Relaxed structures: Pm-3m BaZrO3(100) on F-43m AlSb(110)

3 cells of BaZrO3(100) on 2 of AlSb(110), with [010] along [1-10]; the film is strained by +3.9% and −2.0% in the plane and −0.2% along its normal. The learned potential PET-MAD placed the film on the substrate, for up to three pairs of terminations. DFT then relaxed up to 6 Å on each side of the interface, with the rest of the substrate held and the rest of the film rigid, and the same atoms of each slab alone.

The interface (22 Al, 15 Ba, 45 O, 22 Sb and 15 Zr atoms), relaxed in r2SCAN+rVV10:
119
Lattice="4.3594 0 0 0 12.3304 0 0 0 57.6" pbc="T T F"
Sb 2.175 1.735 7.228
Sb 2.175 7.9 7.228
Al 4.353 0.486 8.038
Al 4.353 6.652 8.038
Al 2.182 3.056 9.556
Al 2.182 9.221 9.556
Sb 0.002 4.606 9.694
Sb 0.002 10.772 9.694
Sb 2.181 1.57 11.809
Sb 2.181 7.736 11.809
Al 4.359 0.02 11.854
Al 4.359 6.186 11.854
Al 2.18 3.083 14.011
Sb 0 4.624 14.011
Al 2.18 9.248 14.011
Sb 0 10.789 14.011
Al 0 0 16.191
Sb 2.18 1.541 16.191
Al 0 6.165 16.191
Sb 2.18 7.707 16.191
Al 2.18 3.083 18.371
Sb 0 4.624 18.371
Al 2.18 9.248 18.371
Sb 0 10.789 18.371
Al 0 0 20.55
Sb 2.18 1.541 20.55
Al 0 6.165 20.55
Sb 2.18 7.707 20.55
Al 2.18 3.083 22.73
Sb 0 4.624 22.73
Al 2.18 9.248 22.73
Sb 0 10.789 22.73
Sb 2.127 1.45 24.807
Sb 2.223 7.727 24.888
Al 0.037 6.167 24.96
Al 4.31 12.271 24.956
Al 2.161 3.045 26.871
Al 2.166 9.299 27.037
Sb 4.312 4.548 27.132
Sb 0.024 10.854 27.255
Sb 1.685 7.559 28.913
Sb 2.58 1.769 29.157
Al 3.785 6.059 29.34
Al 0.42 0.23 29.362
O 3.219 5.636 31.025
O 0.486 12.009 31.139
Zr 2.712 3.634 31.641
Zr 2.65 7.978 31.653
Zr 2.676 12.016 31.652
O 0.752 3.674 31.815
O 2.776 9.947 31.768
O 0.638 7.886 31.992
O 2.835 1.623 32.218
Ba 0.527 5.789 33.636
O 2.611 11.816 33.648
O 2.826 3.973 33.685
O 2.762 7.61 33.698
Ba 0.514 9.846 33.727
Ba 0.586 1.758 33.768
O 2.768 1.667 35.712
O 0.593 3.701 35.792
Zr 2.737 3.752 35.778
Zr 2.715 7.81 35.778
O 0.576 7.858 35.783
O 2.767 9.88 35.753
O 0.547 11.947 35.791
Zr 2.722 11.938 35.784
O 2.785 5.776 35.92
Ba 0.554 1.663 37.86
O 2.733 3.718 37.86
Ba 0.554 5.773 37.86
O 2.733 7.828 37.86
Ba 0.554 9.883 37.86
O 2.733 11.938 37.86
O 2.733 1.663 39.953
O 0.554 3.718 39.953
Zr 2.733 3.718 39.953
O 2.733 5.773 39.953
O 0.554 7.828 39.953
Zr 2.733 7.828 39.953
O 2.733 9.883 39.953
O 0.554 11.938 39.953
Zr 2.733 11.938 39.953
Ba 0.554 1.663 42.046
O 2.733 3.718 42.046
Ba 0.554 5.773 42.046
O 2.733 7.828 42.046
Ba 0.554 9.883 42.046
O 2.733 11.938 42.046
O 2.733 1.663 44.139
O 0.554 3.718 44.139
Zr 2.733 3.718 44.139
O 2.733 5.773 44.139
O 0.554 7.828 44.139
Zr 2.733 7.828 44.139
O 2.733 9.883 44.139
O 0.554 11.938 44.139
Zr 2.733 11.938 44.139
Ba 0.555 1.662 46.191
O 2.73 3.718 46.217
Ba 0.555 5.772 46.191
O 2.73 7.828 46.217
Ba 0.555 9.882 46.191
O 2.73 11.938 46.217
O 2.71 1.662 48.312
O 2.71 5.772 48.312
O 2.71 9.882 48.312
O 0.543 3.715 48.354
Zr 2.739 3.717 48.365
O 0.543 7.825 48.354
Zr 2.739 7.827 48.365
O 0.543 11.935 48.354
Zr 2.739 11.937 48.365
Ba 0.566 1.665 50.23
Ba 0.566 5.775 50.23
Ba 0.566 9.886 50.23
O 2.716 3.714 50.393
O 2.716 7.824 50.393
O 2.716 11.934 50.393

The strained slab of Pm-3m BaZrO3(100) alone (15 Ba, 45 O and 15 Zr atoms), relaxed in r2SCAN+rVV10:
75
Lattice="4.3594 0 0 0 12.3304 0 0 0 32" pbc="T T F"
O 2.65 1.666 6.587
O 2.65 5.776 6.586
O 2.65 9.886 6.587
Zr 2.796 3.721 6.731
Zr 2.796 7.831 6.731
Zr 2.797 11.941 6.732
O 0.472 3.721 6.795
O 0.472 7.831 6.795
O 0.472 11.941 6.796
Ba 0.594 1.666 8.627
Ba 0.594 5.776 8.628
Ba 0.594 9.886 8.628
O 2.695 3.723 8.703
O 2.695 7.831 8.703
O 2.695 11.941 8.703
O 2.667 1.666 10.795
O 0.514 3.721 10.828
Zr 2.757 3.721 10.819
O 2.667 5.776 10.796
O 0.515 7.831 10.828
Zr 2.756 7.832 10.819
O 2.668 9.886 10.795
O 0.515 11.941 10.828
Zr 2.756 11.942 10.819
Ba 0.551 1.666 12.886
O 2.73 3.721 12.886
Ba 0.551 5.776 12.886
O 2.73 7.832 12.886
Ba 0.551 9.886 12.886
O 2.73 11.942 12.886
O 2.73 1.666 14.978
O 0.551 3.721 14.978
Zr 2.73 3.721 14.978
O 2.73 5.776 14.978
O 0.551 7.832 14.978
Zr 2.73 7.832 14.978
O 2.73 9.886 14.978
O 0.551 11.942 14.978
Zr 2.73 11.942 14.978
Ba 0.551 1.666 17.071
O 2.73 3.721 17.071
Ba 0.551 5.776 17.071
O 2.73 7.832 17.071
Ba 0.551 9.886 17.071
O 2.73 11.942 17.071
O 2.73 1.666 19.164
O 0.551 3.721 19.164
Zr 2.73 3.721 19.164
O 2.73 5.776 19.164
O 0.551 7.832 19.164
Zr 2.73 7.832 19.164
O 2.73 9.886 19.164
O 0.551 11.942 19.164
Zr 2.73 11.942 19.164
Ba 0.552 1.665 21.216
O 2.728 3.721 21.243
Ba 0.552 5.775 21.216
O 2.728 7.832 21.243
Ba 0.552 9.886 21.216
O 2.728 11.942 21.243
O 2.707 1.665 23.338
O 2.707 5.776 23.338
O 2.707 9.886 23.338
O 0.54 3.718 23.379
Zr 2.736 3.721 23.39
O 0.54 7.828 23.379
Zr 2.736 7.831 23.39
O 0.54 11.938 23.379
Zr 2.736 11.941 23.39
Ba 0.563 1.669 25.255
Ba 0.563 5.779 25.255
Ba 0.563 9.889 25.255
O 2.714 3.718 25.419
O 2.714 7.828 25.419
O 2.714 11.938 25.419

The interface (22 Al, 15 Ba, 45 O, 22 Sb and 15 Zr atoms), relaxed in r2SCAN+rVV10:
119
Lattice="4.3594 0 0 0 12.3304 0 0 0 57.6" pbc="T T F"
Sb 2.175 1.735 6.952
Sb 2.175 7.9 6.952
Al 4.353 0.486 7.763
Al 4.353 6.652 7.763
Al 2.182 3.056 9.28
Al 2.182 9.221 9.28
Sb 0.002 4.606 9.419
Sb 0.002 10.772 9.419
Sb 2.181 1.57 11.533
Sb 2.181 7.736 11.533
Al 4.359 0.02 11.578
Al 4.359 6.186 11.578
Al 2.18 3.083 13.736
Sb 0 4.624 13.736
Al 2.18 9.248 13.736
Sb 0 10.789 13.736
Al 0 0 15.915
Sb 2.18 1.541 15.915
Al 0 6.165 15.915
Sb 2.18 7.707 15.915
Al 2.18 3.083 18.095
Sb 0 4.624 18.095
Al 2.18 9.248 18.095
Sb 0 10.789 18.095
Al 0 0 20.275
Sb 2.18 1.541 20.275
Al 0 6.165 20.275
Sb 2.18 7.707 20.275
Al 2.18 3.083 22.454
Sb 0 4.624 22.454
Al 2.18 9.248 22.454
Sb 0 10.789 22.454
Sb 2.178 7.615 24.548
Al 4.359 0.042 24.587
Sb 2.179 1.591 24.645
Al 4.358 6.082 24.755
Al 2.177 9.139 26.682
Sb 4.357 10.672 26.678
Al 2.179 3.256 26.754
Sb 4.359 4.761 27.146
Al 4.354 0.382 28.278
Sb 2.174 1.689 28.933
Sb 2.178 7.81 28.914
Al 4.357 6.511 29.65
O 4.356 6.08 31.374
Ba 2.187 4.1 31.783
O 4.349 2.095 31.926
Ba 2.182 0.144 31.964
O 4.354 10.645 31.957
Ba 2.176 8.585 32.058
O 2.168 6.327 33.721
O 4.347 8.356 33.733
O 4.339 4.293 33.809
Zr 0.007 6.303 33.846
Zr 0.001 2.208 33.885
Zr 4.357 10.484 33.934
O 2.171 2.231 33.955
O 2.173 10.454 34.022
O 4.348 0.172 34.189
O 4.357 6.341 35.901
Ba 2.177 0.192 36.032
O 4.354 2.341 36.045
Ba 2.182 4.221 35.999
Ba 2.18 8.419 36.037
O 4.355 10.288 36.047
O 4.357 0.164 38.088
O 2.178 2.219 38.088
Zr 4.357 2.219 38.088
O 4.357 4.274 38.088
O 2.178 6.329 38.088
Zr 4.357 6.329 38.088
O 4.357 8.384 38.088
O 2.178 10.439 38.088
Zr 4.357 10.439 38.088
Ba 2.178 0.164 40.181
O 4.357 2.219 40.181
Ba 2.178 4.274 40.181
O 4.357 6.329 40.181
Ba 2.178 8.384 40.181
O 4.357 10.439 40.181
O 4.357 0.164 42.274
O 2.178 2.219 42.274
Zr 4.357 2.219 42.274
O 4.357 4.274 42.274
O 2.178 6.329 42.274
Zr 4.357 6.329 42.274
O 4.357 8.384 42.274
O 2.178 10.439 42.274
Zr 4.357 10.439 42.274
Ba 2.178 0.164 44.367
O 4.357 2.219 44.367
Ba 2.178 4.274 44.367
O 4.357 6.329 44.367
Ba 2.178 8.384 44.367
O 4.357 10.439 44.367
O 2.201 2.215 46.421
Zr 4.338 2.22 46.429
O 2.201 6.325 46.421
Zr 4.338 6.33 46.429
O 2.201 10.435 46.421
Zr 4.338 10.44 46.429
O 0.034 0.164 46.459
O 0.034 4.274 46.459
O 0.034 8.384 46.459
O 0.025 2.216 48.545
O 0.025 6.326 48.545
O 0.025 10.437 48.545
Ba 2.149 0.172 48.627
Ba 2.149 4.282 48.627
Ba 2.149 8.392 48.627
O 2.238 2.221 50.462
Zr 4.303 2.225 50.518
O 2.238 6.332 50.462
Zr 4.303 6.335 50.518
O 2.238 10.442 50.462
Zr 4.303 10.445 50.518
O 0.059 0.165 50.654
O 0.059 4.275 50.654
O 0.059 8.385 50.654

The strained slab of Pm-3m BaZrO3(100) alone (15 Ba, 45 O and 15 Zr atoms), relaxed in r2SCAN+rVV10:
75
Lattice="4.3594 0 0 0 12.3304 0 0 0 32" pbc="T T F"
O 4.208 2.222 6.596
O 4.207 6.333 6.596
O 4.208 10.443 6.596
Ba 2.339 0.167 6.737
Ba 2.341 4.277 6.737
Ba 2.341 8.388 6.737
Zr 0.055 2.222 8.624
O 2.133 2.223 8.644
Zr 0.054 6.333 8.624
O 2.133 6.333 8.643
Zr 0.054 10.443 8.624
O 2.133 10.443 8.644
O 4.26 0.168 8.675
O 4.26 4.278 8.675
O 4.26 8.388 8.675
Ba 2.219 0.168 10.79
O 4.318 2.222 10.758
Ba 2.219 4.278 10.79
O 4.318 6.333 10.758
Ba 2.218 8.387 10.79
O 4.318 10.443 10.758
O 4.358 0.168 12.838
O 2.178 2.223 12.838
Zr 4.358 2.223 12.838
O 4.358 4.278 12.838
O 2.178 6.333 12.838
Zr 4.358 6.333 12.838
O 4.358 8.388 12.838
O 2.178 10.443 12.838
Zr 4.358 10.443 12.838
Ba 2.178 0.168 14.931
O 4.358 2.223 14.931
Ba 2.178 4.278 14.931
O 4.358 6.333 14.931
Ba 2.178 8.388 14.931
O 4.358 10.443 14.931
O 4.358 0.168 17.024
O 2.178 2.223 17.024
Zr 4.358 2.223 17.024
O 4.358 4.278 17.024
O 2.178 6.333 17.024
Zr 4.358 6.333 17.024
O 4.358 8.388 17.024
O 2.178 10.443 17.024
Zr 4.358 10.443 17.024
Ba 2.178 0.168 19.117
O 4.358 2.223 19.117
Ba 2.178 4.278 19.117
O 4.358 6.333 19.117
Ba 2.178 8.388 19.117
O 4.358 10.443 19.117
O 0.035 0.168 21.209
O 2.201 2.218 21.171
Zr 4.338 2.224 21.18
O 0.035 4.278 21.209
O 2.201 6.329 21.171
Zr 4.338 6.334 21.18
O 0.035 8.388 21.209
O 2.201 10.439 21.171
Zr 4.338 10.444 21.18
O 0.025 2.22 23.295
O 0.025 6.33 23.295
O 0.025 10.44 23.295
Ba 2.15 0.176 23.377
Ba 2.15 4.286 23.377
Ba 2.15 8.396 23.377
O 2.239 2.225 25.212
O 2.239 6.335 25.212
O 2.239 10.445 25.212
Zr 4.303 2.229 25.268
Zr 4.303 6.339 25.268
Zr 4.303 10.449 25.268
O 0.059 0.168 25.404
O 0.059 4.279 25.404
O 0.059 8.389 25.404
